Relaxed point defects in NSF (R-3)

Each is one defect in a periodic cell, named by the atoms that it adds and removes. Nearby atoms may have rearranged, and its site needn't be the most stable one. Unless it was free, the lattice is the bulk crystal's, which may come from another functional.

Ga in place of one S atom (F24GaN24S23, charge +2, atomic moments summing to 0.7 μB), loosely relaxed in r2SCAN+rVV10:
72
Lattice="-5.0342 -8.7195 0 5.0342 -8.7195 0 0 -5.813 12.2099" pbc="T T T"
N -1.477 -5.552 0.025
N 1.026 -4.653 0.038
N -0.979 -12.815 0.065
N -0.554 -10.197 0.054
S -1.021 -7.07 0.213
S 1.636 -6.122 0.173
S -0.513 -4.295 0.265
F 3.376 -8.528 1.081
F -3.742 -7.325 1.184
F 0.606 -1.749 1.253
F -1.025 -7.238 1.847
F 1.826 -6.229 1.808
F -0.581 -4.183 1.908
S 3.46 -8.404 2.705
S 1.091 -16.203 2.795
N -0.489 -15.974 2.9
N 0.641 -13.1 2.925
S -0.904 -12.912 2.91
S -4.492 -10.256 2.865
N 1.02 -10.475 3.006
N -1.444 -11.468 3.101
N 4.047 -9.858 3.084
N -3.51 -9.001 3.055
S 1.715 -11.894 3.19
S -0.498 -10.133 3.308
F 1.341 -4.677 4.008
F -1.501 -5.668 4.32
F 0.988 -7.7 4.554
F 1.814 -12.045 4.803
F -0.59 -10.094 4.92
F -1.038 -13.44 5.193
S -3.67 -13.203 5.62
N -1.387 -17.324 5.881
N -0.373 -16.497 5.924
S -1.25 -5.502 5.928
N 0.636 -18.775 6.037
N -0.174 -4.315 5.958
N -3.131 -14.676 6.082
S 0.949 -7.273 6.133
S 1.158 -17.307 6.206
S 4.072 -10.183 6.153
N -0.576 -6.891 6.308
Ga -1.016 -14.688 6.516
F 0.581 -13.91 7.114
F 1.008 -10.316 7.226
F -1.847 -11.281 7.47
F -1.203 -18.962 7.768
F 1.271 -17.026 7.793
F -1.408 -15.346 8.117
S 1.056 -10.363 8.854
N 1.51 -11.931 8.999
N 3.571 -14.243 9.141
S -1.603 -11.272 9.08
S 0.538 -13.137 9.17
N -0.979 -12.766 9.223
N -0.467 -10.17 9.26
N 0.56 -7.251 9.324
N -3.99 -13.363 9.386
S 4.53 -12.99 9.392
S -1.021 -7.043 9.378
S -3.455 -14.821 9.796
F 0.452 -19.005 10.249
F 1.012 -16.006 10.329
F -1.92 -17.172 10.493
F 3.734 -15.931 10.99
F 4.277 -12.731 11
F -3.705 -14.83 11.413
S 0.54 -18.964 11.89
S 1.014 -16.184 11.955
N 1.495 -17.703 12.114
S -1.635 -17.17 12.102
N 0.546 -13.076 12.121

In in place of one S atom (F24InN24S23, charge -3), relaxed in r2SCAN+rVV10:
72
Lattice="-5.0342 -8.7195 0 5.0342 -8.7195 0 0 -5.813 12.2099" pbc="T T T"
N 0.525 -7.191 0.031
N 1.033 -4.593 0.115
S -1.045 -6.974 0.162
S -0.508 -4.214 0.25
S 1.605 -6.058 0.377
F 0.637 -1.684 1.128
F 0.91 -15.904 1.26
F 3.154 -8.407 1.355
F -1.254 -7.117 1.791
F -0.644 -4.114 1.888
F 1.57 -6.138 2.012
N -1.393 -11.186 2.428
N 0.445 -13.124 2.747
S -4.39 -10.218 2.809
S 0.943 -16.134 2.922
N -3.519 -8.905 2.949
S -0.423 -10.079 2.963
N 4.129 -9.979 3.045
S 3.405 -8.564 3.028
S -1.192 -12.751 3.063
N 1.09 -10.568 3.128
S 1.546 -12.116 3.175
N -0.614 -16.069 3.252
F 0.674 -7.618 4.339
F -1.65 -5.735 4.288
F 1.216 -4.666 4.345
F -0.822 -9.927 4.596
F 1.693 -12.244 4.88
F -1.173 -13.802 5.699
N 1.224 -16.199 5.877
N 3.262 -8.659 5.883
S -1.561 -5.716 5.937
N 0.511 -18.798 6.02
S -3.91 -13.494 5.984
S 0.585 -7.548 5.989
S -3.384 -8.92 6.114
S 3.937 -9.998 6.158
N -0.936 -7.167 6.202
N 1.56 -6.294 6.238
N -0.455 -4.584 6.172
In -0.737 -15.624 6.378
F -1.594 -11.219 7.213
F 1.189 -10.491 7.28
F 0.798 -13.305 7.484
F 1.894 -17.736 7.906
F -1.173 -18.861 7.958
F -0.751 -15.263 8.372
S -1.547 -11.162 8.835
S 1.149 -10.395 8.911
N 3.498 -14.269 9.149
S 0.492 -13.128 9.077
N -1.023 -12.646 9.143
N -0.416 -10.066 9.104
N -4.111 -13.278 9.184
N 0.554 -7.179 9.209
S 4.405 -12.963 9.334
N 1.494 -11.883 9.348
S -3.447 -14.707 9.448
S -1.027 -7.042 9.374
F 1.244 -16.186 10.166
F 0.737 -19.116 10.363
F -1.903 -17 10.352
F 3.901 -15.88 11.033
F 4.283 -12.77 10.979
F -3.369 -14.687 11.108
S 1.111 -16.126 11.825
S 0.573 -18.876 12.005
S -1.56 -17.022 11.995
N -0.437 -15.875 12.027
N -0.962 -18.497 12.09
N 1.537 -17.616 12.203
N -1.471 -11.262 12.158

In in place of one S atom (F24InN24S23, charge -1), loosely relaxed in r2SCAN+rVV10:
72
Lattice="-5.0342 -8.7195 0 5.0342 -8.7195 0 0 -5.813 12.2099" pbc="T T T"
N 1.535 -11.752 0.01
N 0.512 -7.165 0.024
N 1.043 -4.573 0.078
S -1.053 -6.936 0.219
S -0.496 -4.178 0.237
S 1.611 -6.039 0.34
F 1.06 -15.884 1.092
F -4.365 -10.28 1.058
F 3.136 -8.498 1.239
F -1.188 -7.045 1.855
F -0.589 -4.023 1.873
F 1.632 -6.111 1.978
N -1.334 -11.046 2.537
S 0.986 -16.05 2.738
S -4.32 -10.136 2.706
N 0.481 -13.008 2.781
N -3.463 -8.809 2.885
S 3.461 -8.501 2.869
N -0.586 -15.973 2.978
N 4.205 -9.9 3.018
S -1.154 -12.642 3.096
S -0.356 -9.964 3.058
S 1.593 -12.029 3.232
N 1.128 -10.494 3.362
F -1.54 -5.624 4.224
F 0.749 -7.464 4.296
F 1.267 -4.571 4.405
F -0.814 -9.688 4.734
F 1.841 -12.299 4.969
F -1.267 -13.522 5.732
N -0.988 -17.258 5.911
N 0.36 -16.69 5.883
S 0.572 -7.483 5.914
S -1.523 -5.62 5.852
N 0.587 -19.12 5.991
S -3.901 -13.389 6.012
N -0.941 -7.091 6.121
S 1.47 -17.782 6.175
S 4.061 -10.102 6.21
N -0.441 -4.502 6.179
N 1.561 -6.235 6.268
In -1.128 -15.188 6.711
F -1.638 -11.245 7.254
F 1.16 -10.434 7.264
F 0.713 -13.674 7.529
F -1.114 -18.951 7.914
F 1.726 -17.789 7.865
F -0.864 -15.579 8.614
S -1.572 -11.256 8.881
S 1.109 -10.441 8.904
N -1.033 -12.749 9.141
N 3.456 -14.278 9.152
N -4.151 -13.299 9.22
S 0.492 -13.195 9.164
N 1.492 -11.962 9.225
N -0.444 -10.162 9.164
N 0.501 -7.208 9.181
S -3.502 -14.74 9.449
S 4.366 -12.982 9.399
S -1.076 -7.055 9.387
F 1.266 -16.233 10.108
F 0.754 -19.127 10.41
F -2.024 -17.188 10.378
F 3.878 -15.884 11.028
F 4.251 -12.844 11.031
F -3.368 -14.765 11.082
S 1.07 -16.115 11.765
N -0.495 -15.899 11.899
S -1.583 -17.07 11.978
S 0.603 -18.859 12.061
N -0.938 -18.515 12.163
N -1.476 -11.225 12.198

In in place of one S atom (F24InN24S23, charge +1), loosely relaxed in r2SCAN+rVV10:
72
Lattice="-5.0342 -8.7195 0 5.0342 -8.7195 0 0 -5.813 12.2099" pbc="T T T"
N -1.508 -5.572 0.005
N -1 -12.806 0.099
N -0.536 -10.196 0.059
S -1.033 -7.08 0.223
S 1.608 -6.1 0.205
S -0.562 -4.302 0.214
F 0.544 -1.715 1.041
F 3.277 -8.405 1.056
F -3.782 -7.353 1.117
F -1.083 -7.216 1.868
F 1.772 -6.125 1.853
F -0.625 -4.159 1.862
S 1.093 -16.271 2.745
S -4.534 -10.306 2.681
S 3.447 -8.419 2.693
N -0.475 -16.016 2.898
N 4.014 -9.897 2.914
N -3.533 -9.085 2.914
N 0.628 -13.122 2.997
S -0.923 -12.954 3.023
N 0.999 -10.497 3.004
N -1.457 -11.496 3.145
S 1.696 -11.91 3.23
S -0.522 -10.161 3.302
F -1.58 -5.612 4.303
F 1.232 -4.502 4.251
F 0.95 -7.56 4.415
F 1.797 -12.004 4.848
F -0.578 -10.058 4.919
F -1.12 -13.464 5.105
N -0.984 -17.07 5.805
N 0.379 -16.544 5.796
S -3.861 -13.204 5.875
S -1.408 -5.604 5.933
S 0.824 -7.331 6.03
N 0.528 -18.975 6.051
N -0.384 -4.401 6.14
S -1.028 -18.606 6.215
S 1.437 -17.656 6.208
N -0.714 -7.019 6.186
N 1.734 -5.995 6.206
In -0.977 -14.927 6.546
F 0.522 -13.454 7.205
F -1.773 -11.221 7.34
F 1.05 -10.263 7.26
F -1.227 -18.652 7.903
F 1.645 -17.575 7.889
F -0.88 -15.398 8.447
S 1.039 -10.335 8.896
S -1.636 -11.195 8.975
N 3.479 -14.239 9.109
S 0.457 -13.102 9.069
N 1.454 -11.883 9.094
N -4.108 -13.303 9.243
N -1.06 -12.691 9.178
N -0.51 -10.095 9.204
N 0.493 -7.204 9.202
S 4.409 -12.957 9.36
S -1.09 -7.025 9.37
S -3.491 -14.758 9.506
F 0.471 -19.058 10.326
F 1.087 -16.05 10.377
F -1.894 -17.168 10.493
F 3.807 -15.861 11.004
F 4.248 -12.785 10.988
F -3.425 -14.792 11.145
S 0.518 -18.982 11.959
S 1.034 -16.211 11.996
S -1.63 -17.156 12.098
N 1.491 -17.733 12.188
N 0.538 -13.076 12.185
N 0.981 -10.459 12.207

In in place of one S atom (F24InN24S23, charge +3), loosely relaxed in r2SCAN+rVV10:
72
Lattice="-5.0342 -8.7195 0 5.0342 -8.7195 0 0 -5.813 12.2099" pbc="T T T"
S 0.551 -13.323 0.003
N 1.522 -12.049 0.079
S -1.615 -11.556 0.123
S -0.819 -7.323 0.079
S -0.491 -4.481 0.142
N -0.553 -10.375 0.187
S 1.768 -6.217 0.244
N 1.058 -4.777 0.157
N -0.942 -12.984 0.434
F -3.59 -7.9 0.754
F 3.163 -8.877 1.245
F 0.461 -1.97 1.547
F -1.026 -7.283 1.687
F -0.956 -4.464 1.686
F 1.941 -6.333 1.852
S 1.206 -16.283 2.342
N -0.352 -16.004 2.392
S 3.548 -8.347 2.74
N -3.419 -8.978 2.996
N 0.976 -10.33 3.093
S -4.441 -10.188 3.098
S -0.554 -9.985 3.347
N 0.638 -12.946 3.371
S 1.688 -11.702 3.45
N -1.473 -11.341 3.353
N 4.136 -9.683 3.407
S -0.905 -12.787 3.476
F 0.935 -4.541 3.507
F -1.928 -5.639 4.034
F 0.746 -7.359 4.162
F -0.61 -9.708 4.952
F 1.797 -11.631 5.077
S 0.911 -4.179 5.079
N -0.169 -15.409 5.202
N -0.618 -4.087 5.441
N 0.905 -15.5 5.476
S 3.44 -14.069 5.598
F -0.979 -12.831 5.623
S 0.705 -6.957 5.731
N 1.544 -5.565 5.668
N -0.826 -6.693 6
S -1.135 -18.392 6.348
N 0.379 -18.26 6.261
S -3.273 -9.408 6.846
In -1.96 -13.743 7.225
F 0.747 -10.385 7.402
F 0.937 -13.361 7.515
F -2.768 -11.869 7.526
F -1.296 -15.571 7.589
F -1.469 -18.492 7.905
F 1.614 -18.126 8.418
N -3.623 -14.147 8.894
N 3.783 -14.163 8.965
S 0.905 -10.338 9.01
S 0.847 -13.15 9.121
N 0.128 -7.703 9.136
S 0.054 -4.551 9.132
N -0.8 -12.959 9.157
S -1.306 -7.015 9.275
S -3.527 -15.688 9.405
N 1.54 -11.755 9.372
N -0.694 -10.333 9.388
S -1.547 -11.61 9.579
F 0.933 -16.254 10.419
F 0.424 -19.272 10.579
F 0.125 -21.831 10.737
F -1.867 -17.559 10.715
F 3.566 -15.741 10.89
F -3.533 -15.469 11.006
N -1.32 -11.644 11.895
S 1.012 -16.368 12.062
N 0.762 -13.242 12.159

In in place of one S atom (F24InN24S23, charge -2, atomic moments summing to 0.7 μB), loosely relaxed in r2SCAN+rVV10:
72
Lattice="-5.0342 -8.7195 0 5.0342 -8.7195 0 0 -5.813 12.2099" pbc="T T T"
N 0.465 -7.197 0.023
N 0.962 -4.595 0.003
S 1.569 -6.06 0.162
N -1.53 -5.442 0.165
S -1.095 -6.982 0.25
S -0.548 -4.214 0.346
F 3.229 -8.473 1.109
F 0.649 -1.68 1.129
F 1.166 -15.938 1.152
F 1.82 -6.104 1.811
F -1.155 -7.175 1.912
F -0.455 -4.122 2.016
S 1.017 -16.154 2.787
N 0.587 -13.094 2.816
S -4.458 -10.212 2.777
S 3.426 -8.447 2.759
N -0.561 -15.985 2.93
N -1.457 -11.358 2.931
S -1.019 -12.921 3
N 1.042 -10.496 3.014
N 4.075 -9.888 2.974
N -3.519 -8.934 2.953
S 1.651 -11.975 3.147
S -0.501 -10.127 3.223
F 1.502 -4.576 4.083
F -1.478 -5.511 4.391
F 0.961 -7.49 4.492
F 1.779 -12.075 4.794
F -0.581 -10.025 4.871
F -0.834 -13.132 5.602
S -3.522 -13.162 5.738
N 0.494 -18.921 5.909
N -1.453 -17.412 5.912
N -0.309 -16.618 5.927
S -1.175 -5.32 6.006
N -0.036 -4.221 5.991
S 1.068 -17.46 6.115
S 0.946 -7.187 6.121
N -3.072 -14.646 6.166
S 3.911 -10.199 6.153
N -0.567 -6.77 6.336
F 1.599 -14.931 6.357
In -0.357 -14.613 6.854
F 1.008 -10.468 7.16
F -2.012 -11.35 7.59
F 1.391 -17.401 7.808
F -1.095 -19.226 7.903
F -1.175 -15.499 8.438
S 1.062 -10.525 8.854
S 0.307 -13.251 9.098
N -0.476 -10.126 9.137
N 3.423 -14.32 9.207
N 1.427 -12.001 9.206
S -1.645 -11.218 9.223
N 0.553 -7.156 9.241
N -4.228 -13.242 9.311
S -1.036 -7.085 9.325
S 4.275 -13 9.473
S -3.516 -14.644 9.574
N -1.176 -12.655 9.634
F 1.043 -16.161 10.188
F 0.479 -19.057 10.258
F -2.007 -17.108 10.407
F 3.786 -16.068 10.961
F 4.184 -12.882 11.134
F -3.507 -14.707 11.239
S 0.994 -16.167 11.818
S 0.49 -18.929 11.894
S -1.668 -17.108 12
N 1.449 -17.673 12.109
N -0.564 -15.956 12.1
N -1.037 -18.564 12.164

In in place of one S atom (F24InN24S23, atomic moments summing to 0.7 μB), loosely relaxed in r2SCAN+rVV10:
72
Lattice="-5.0342 -8.7195 0 5.0342 -8.7195 0 0 -5.813 12.2099" pbc="T T T"
N 0.998 -4.637 0.022
S -1.05 -7.044 0.209
S 1.6 -6.097 0.245
S -0.544 -4.272 0.217
F 3.235 -8.434 1.096
F -3.858 -7.29 1.133
F 0.606 -1.684 1.061
F -1.129 -7.17 1.849
F 1.699 -6.15 1.892
F -0.617 -4.131 1.859
S -4.479 -10.269 2.706
S 3.426 -8.468 2.739
S 1.033 -16.21 2.767
N -0.542 -16.021 2.938
N 0.545 -13.141 2.92
N -1.505 -11.374 2.934
N 4.054 -9.921 2.932
N -3.532 -9.005 2.931
S -1.065 -12.935 2.977
N 1.011 -10.525 3.031
S 1.601 -12.003 3.214
S -0.534 -10.161 3.228
F -1.537 -5.615 4.262
F 1.285 -4.507 4.336
F 0.889 -7.543 4.393
F 1.735 -12.064 4.886
F -0.604 -10.047 4.896
F -1.219 -13.303 5.598
N -1.047 -17.139 5.869
N 0.288 -16.567 5.852
S -1.434 -5.607 5.895
N 0.548 -18.987 6.022
S -3.854 -13.267 5.955
S 0.744 -7.383 6.011
S 1.412 -17.646 6.196
S 4.01 -9.965 6.218
N -0.791 -7.044 6.171
N -0.393 -4.435 6.157
N 1.685 -6.083 6.252
In -0.994 -14.948 6.651
F -1.711 -11.124 7.308
F 1.11 -10.359 7.283
F 0.751 -13.58 7.407
F -1.172 -18.808 7.922
F 1.653 -17.583 7.878
F -0.833 -15.454 8.538
S -1.578 -11.196 8.928
S 1.099 -10.368 8.92
S 0.506 -13.13 9.127
N -1.018 -12.7 9.089
N 3.48 -14.252 9.153
N -4.115 -13.297 9.23
N 1.495 -11.899 9.209
N -0.45 -10.111 9.219
N 0.508 -7.199 9.199
S 4.403 -12.963 9.381
S -1.072 -7.035 9.398
S -3.481 -14.744 9.479
F 0.621 -19.073 10.276
F 1.184 -16.08 10.321
F -1.897 -17.105 10.382
F 3.868 -15.87 11.036
F 4.28 -12.792 11.013
F -3.385 -14.773 11.118
S 0.549 -18.961 11.921
S -1.605 -17.135 11.995
S 1.061 -16.197 11.956
N -0.984 -18.598 12.14
N 1.511 -17.712 12.185
N -0.509 -15.987 12.162
N 0.519 -13.058 12.188
N -1.503 -11.342 12.197

In in place of one S atom (F24InN24S23, charge +2, atomic moments summing to 0.7 μB), loosely relaxed in r2SCAN+rVV10:
72
Lattice="-5.0342 -8.7195 0 5.0342 -8.7195 0 0 -5.813 12.2099" pbc="T T T"
N -1.502 -5.532 0.014
N 0.995 -4.621 0.013
N -0.99 -12.795 0.081
S -1.036 -7.048 0.202
S 1.613 -6.084 0.178
S -0.547 -4.268 0.236
F 3.276 -8.474 1.066
F -3.776 -7.406 1.118
F 0.568 -1.659 1.162
F -1.059 -7.209 1.841
F 1.783 -6.163 1.82
F -0.608 -4.132 1.881
S 1.061 -16.208 2.737
S 3.416 -8.381 2.688
S -4.542 -10.249 2.783
N -0.514 -15.96 2.854
N 0.58 -13.063 2.945
S -0.967 -12.875 2.938
N 0.971 -10.44 2.974
N 4 -9.845 3.017
N -3.559 -9.005 3.042
N -1.494 -11.417 3.067
S 1.661 -11.86 3.174
S -0.547 -10.089 3.261
F 1.258 -4.639 4.145
F -1.571 -5.646 4.332
F 0.981 -7.64 4.509
F 1.775 -11.978 4.791
F -0.636 -10.027 4.879
F -1.121 -13.288 5.146
S -3.786 -13.219 5.758
N -1.252 -17.318 5.896
N -0.147 -16.605 5.88
S -1.353 -5.571 5.95
N 0.608 -18.976 5.989
S 1.286 -17.566 6.128
S 0.868 -7.324 6.104
N -0.298 -4.375 6.07
N -3.233 -14.705 6.192
S 4.05 -10.221 6.168
N -0.665 -6.975 6.254
In -0.967 -14.658 6.622
F 0.739 -13.545 7.175
F 1.043 -10.323 7.282
F -1.849 -11.183 7.391
F 1.481 -17.288 7.71
F -1.182 -18.96 7.787
F -0.878 -15.507 8.386
S 1.033 -10.313 8.919
S -1.616 -11.254 9.012
S 0.554 -13.091 9.134
N -0.983 -12.747 9.076
N 3.523 -14.223 9.181
N 1.502 -11.85 9.172
N -0.515 -10.134 9.249
N 0.494 -7.246 9.24
N -4.035 -13.358 9.306
S -1.083 -7.026 9.416
S 4.492 -12.977 9.453
S -3.459 -14.832 9.56
F 0.501 -19.075 10.325
F 1.111 -16.062 10.325
F -1.872 -17.221 10.426
F 3.813 -15.882 11.043
F 4.355 -12.829 11.081
F -3.403 -14.887 11.196
S 0.536 -18.964 11.966
S -1.631 -17.155 12.038
S 1.025 -16.189 11.951
N 0.532 -13.046 12.128
N 1.495 -17.704 12.174
N -0.549 -15.994 12.188

O in place of one F atom (F23N24OS24, charge -1), relaxed in r2SCAN+rVV10:
72
Lattice="-5.0342 -8.7195 0 5.0342 -8.7195 0 0 -5.813 12.2099" pbc="T T T"
N -0.997 -12.795 0.02
N 1.504 -11.915 0.024
N -0.51 -10.187 0.021
S -1.049 -7.064 0.208
S 1.602 -6.117 0.203
S -0.545 -4.294 0.199
F 3.234 -8.411 1.246
F -3.869 -7.322 1.242
F 0.606 -1.687 1.208
F 1.756 -6.119 1.846
F -0.617 -4.155 1.843
F -1.126 -7.183 1.852
S 1.05 -16.205 2.897
S -4.488 -10.256 2.866
S 3.434 -8.432 2.9
N 0.509 -13.078 3.045
N -1.501 -11.344 3.027
N 1.001 -10.471 3.034
N -0.519 -16.002 3.088
N 4.048 -9.894 3.081
N -3.528 -9.002 3.073
S -1.059 -12.859 3.275
S 1.6 -11.935 3.265
S -0.533 -10.095 3.26
F 0.66 -7.475 4.245
F -1.781 -5.556 4.252
F 1.101 -4.399 4.253
F -1.154 -12.951 4.907
F 1.758 -11.951 4.898
F -0.589 -9.957 4.895
S 3.416 -14.303 5.902
S -4.034 -13.255 5.905
S 0.599 -7.324 5.895
N -1.504 -17.119 6.08
N 1.044 -16.293 6.06
N -0.95 -7.016 6.11
N 1.509 -6.033 6.111
N -0.575 -4.392 6.115
N 0.481 -18.886 6.154
S 3.938 -9.884 6.314
S -3.446 -9.011 6.307
S -0.522 -15.795 6.476
F 0.597 -13.169 7.22
F -1.737 -11.314 7.269
F 1.122 -10.286 7.298
O -0.569 -15.649 7.943
F -1.211 -18.814 8.005
F 1.816 -17.801 8
S 0.504 -13.188 8.856
S -1.605 -11.325 8.907
S 1.063 -10.427 8.936
N 3.53 -14.29 9.129
N -4.056 -13.365 9.126
N -1.02 -12.803 9.115
N 0.543 -7.261 9.127
N 1.484 -11.942 9.165
N -0.512 -10.194 9.159
S -3.417 -14.818 9.334
S 4.475 -13.017 9.341
S -1.031 -7.078 9.34
F 0.605 -19.123 10.37
F -1.764 -17.13 10.376
F 1.155 -16.079 10.378
F -3.255 -14.828 10.986
F 4.407 -12.872 10.992
F -1.122 -7.214 10.99
S 0.535 -18.98 12.003
S -1.6 -17.143 12.004
S 1.06 -16.211 12.005
N 0.522 -13.081 12.196
N -1.505 -11.367 12.191
N 0.989 -10.469 12.192

O in place of one F atom (F23N24OS24, charge +1), loosely relaxed in r2SCAN+rVV10:
72
Lattice="-5.0342 -8.7195 0 5.0342 -8.7195 0 0 -5.813 12.2099" pbc="T T T"
N 1.529 -11.925 0.027
N 0.945 -4.627 0.025
N 0.484 -7.242 0.213
S -1.095 -7.042 0.25
S -0.601 -4.273 0.182
S 1.552 -6.062 0.372
F 0.554 -1.642 1.075
F 0.646 -15.862 1.585
F 3.255 -8.192 1.713
F -0.711 -4.084 1.826
F -1.408 -7.13 1.889
F 1.665 -5.959 2.01
S -4.399 -10.384 2.681
N -1.456 -11.26 2.787
N -3.481 -9.087 2.922
N 1.075 -10.518 3.004
S 1.089 -16.32 3.054
N 4.128 -10.126 3.059
S -0.45 -10.048 3.06
S 3.409 -8.749 3.209
N 0.408 -13.089 3.263
S -1.15 -12.729 3.339
S 1.572 -12.003 3.353
N -0.483 -16.307 3.724
F 0.597 -7.484 4.221
F -1.886 -5.51 4.306
F 1.025 -4.458 4.335
F -0.674 -9.83 4.679
F -1.376 -12.481 4.933
F 1.764 -11.861 4.981
S -0.402 -16.191 5.57
N 1.1 -16.471 5.825
O -0.781 -14.867 5.83
S 0.46 -7.409 5.876
N -1.423 -17.279 5.987
S 3.342 -14.314 5.951
S 0.956 -4.648 5.975
N 0.564 -19.03 6.12
N -1.082 -7.073 6.071
N 1.4 -6.158 6.162
N -0.62 -4.449 6.207
S -3.344 -9.196 6.279
S -0.977 -18.79 6.422
F -1.725 -11.338 7.362
F 1.278 -10.264 7.418
F 0.771 -13.32 7.479
F 1.735 -17.673 7.875
F -0.994 -18.597 8.022
S -1.549 -11.345 9.008
S 0.626 -13.144 9.094
S 1.102 -10.367 9.066
N 3.562 -14.261 9.219
N -4.009 -13.37 9.171
N -0.923 -12.794 9.245
N -0.48 -10.176 9.203
N 0.55 -7.26 9.165
N 1.562 -11.868 9.34
S -3.392 -14.831 9.356
S 4.528 -13.007 9.43
S -1.013 -7.056 9.423
F -1.658 -17.094 10.246
F 0.689 -19.133 10.34
F 1.248 -16.146 10.32
F -3.19 -14.858 10.999
F -0.537 -21.598 11.08
F -1.069 -7.181 11.072
S -1.555 -17.124 11.892
S 0.559 -18.981 11.976
S 1.107 -16.222 11.964
N -0.979 -18.593 12.131
N -0.46 -15.984 12.136
N -1.546 -11.354 12.17

O in place of one F atom (F23N24OS24, atomic moments summing to 0.8 μB), loosely relaxed in r2SCAN+rVV10:
72
Lattice="-5.0342 -8.7195 0 5.0342 -8.7195 0 0 -5.813 12.2099" pbc="T T T"
N -0.518 -10.187 0.004
S -1.052 -7.062 0.2
S 1.603 -6.116 0.201
S -0.544 -4.289 0.199
F 3.265 -8.415 1.222
F -3.895 -7.34 1.226
F 0.604 -1.67 1.202
F -1.142 -7.186 1.843
F 1.76 -6.128 1.844
F -0.614 -4.149 1.842
S -4.494 -10.257 2.844
S 1.043 -16.207 2.865
S 3.432 -8.43 2.862
N 0.528 -13.085 3.032
N 0.985 -10.477 3.026
N -0.526 -15.998 3.09
N -1.502 -11.381 3.06
N 4.041 -9.895 3.075
N -3.532 -9.001 3.075
S 1.61 -11.933 3.245
S -1.044 -12.896 3.258
S -0.548 -10.111 3.258
F 0.595 -7.483 4.225
F -1.752 -5.5 4.247
F 1.145 -4.436 4.241
F -1.125 -13.057 4.903
F 1.771 -11.94 4.887
F -0.599 -9.961 4.901
S 3.436 -14.237 5.889
S -3.966 -13.298 5.882
S 0.547 -7.35 5.868
N 0.536 -18.89 6.105
N -1.514 -17.217 6.101
N 0.973 -16.275 6.089
N -0.985 -6.978 6.104
N 1.515 -6.095 6.087
N -0.504 -4.377 6.11
S 4.001 -10.007 6.3
S -3.43 -9.012 6.291
S -0.541 -16.026 6.528
F 0.634 -13.176 7.244
F -1.759 -11.283 7.283
F 1.168 -10.227 7.318
F -1.127 -18.882 7.942
F 1.798 -17.749 7.932
O -0.721 -15.56 7.891
S 0.549 -13.131 8.886
S -1.595 -11.314 8.928
S 1.059 -10.374 8.959
N 3.523 -14.262 9.137
N -4.046 -13.357 9.148
N -0.987 -12.777 9.123
N 0.523 -7.255 9.14
N 1.513 -11.884 9.179
N -0.516 -10.163 9.155
S -3.438 -14.817 9.374
S 4.485 -13.006 9.368
S -1.048 -7.053 9.356
F 0.604 -19.11 10.337
F -1.754 -17.125 10.344
F 1.134 -16.069 10.346
F -0.622 -21.582 11.01
F 3.888 -15.909 10.997
F -3.289 -14.837 11.018
S 0.542 -18.977 11.98
S -1.604 -17.146 11.987
S 1.054 -16.201 11.988
N -0.992 -18.607 12.204
N 1.503 -17.717 12.203
N 0.519 -13.079 12.192
N -1.504 -11.361 12.186
N 0.991 -10.468 12.192

Sb in place of one S atom (F24N24S23Sb, charge -1), loosely relaxed in r2SCAN+rVV10:
72
Lattice="-5.0342 -8.7195 0 5.0342 -8.7195 0 0 -5.813 12.2099" pbc="T T T"
N -0.996 -12.783 0.004
N 1.511 -11.922 0.026
N 0.525 -7.253 0.025
N 0.991 -4.639 0.018
S -1.049 -7.048 0.218
S 1.603 -6.099 0.242
S -0.547 -4.282 0.22
F 1.097 -16.013 1.235
F 0.617 -1.728 1.151
F 3.264 -8.391 1.251
F -1.159 -7.16 1.86
F 1.753 -6.108 1.884
F -0.635 -4.162 1.863
S -4.456 -10.293 2.812
S 1.054 -16.233 2.885
N -1.481 -11.26 2.883
S 3.444 -8.494 2.905
N 1.044 -10.48 3.016
N 4.075 -9.952 3.022
N -3.506 -9.028 2.987
N -0.514 -16.059 3.143
N 0.454 -13.072 3.069
S -1.104 -12.769 3.227
S -0.483 -10.049 3.187
S 1.587 -11.959 3.274
F 0.69 -7.518 4.257
F -1.813 -5.645 4.285
F 1.038 -4.431 4.267
F -0.598 -9.938 4.814
F -1.266 -12.716 4.863
F 1.732 -11.973 4.904
S 0.616 -7.382 5.911
S -1.639 -5.69 5.932
S 0.953 -4.574 5.921
N -1.662 -17.237 5.974
N 1.249 -16.353 5.974
N 0.448 -18.903 6.103
N -0.93 -7.104 6.126
N 1.504 -6.064 6.12
Sb -0.585 -15.521 6.2
S -3.404 -9.095 6.235
N -0.618 -4.473 6.15
S 3.89 -9.935 6.252
F -1.672 -11.373 7.295
F 1.103 -10.364 7.296
F 0.741 -13.254 7.41
F -1.243 -18.788 7.984
F 1.837 -17.864 7.964
F -0.563 -15.591 8.152
S -1.582 -11.298 8.926
S 1.079 -10.369 8.931
N 3.52 -14.28 9.141
N -4.064 -13.353 9.134
S 0.567 -13.125 9.059
N 0.532 -7.249 9.14
N -0.97 -12.762 9.21
N -0.5 -10.155 9.164
S -3.431 -14.806 9.345
S 4.465 -13.001 9.334
N 1.527 -11.859 9.277
S -1.044 -7.069 9.353
F 0.613 -19.119 10.362
F -1.769 -17.124 10.355
F 1.194 -16.113 10.353
F -3.261 -14.813 10.994
F 4.389 -12.845 10.984
F -1.122 -7.2 11.005
S 0.534 -18.978 11.991
S -1.589 -17.128 11.979
S 1.078 -16.219 11.98
N -0.49 -15.989 12.188
N -1.504 -11.353 12.19
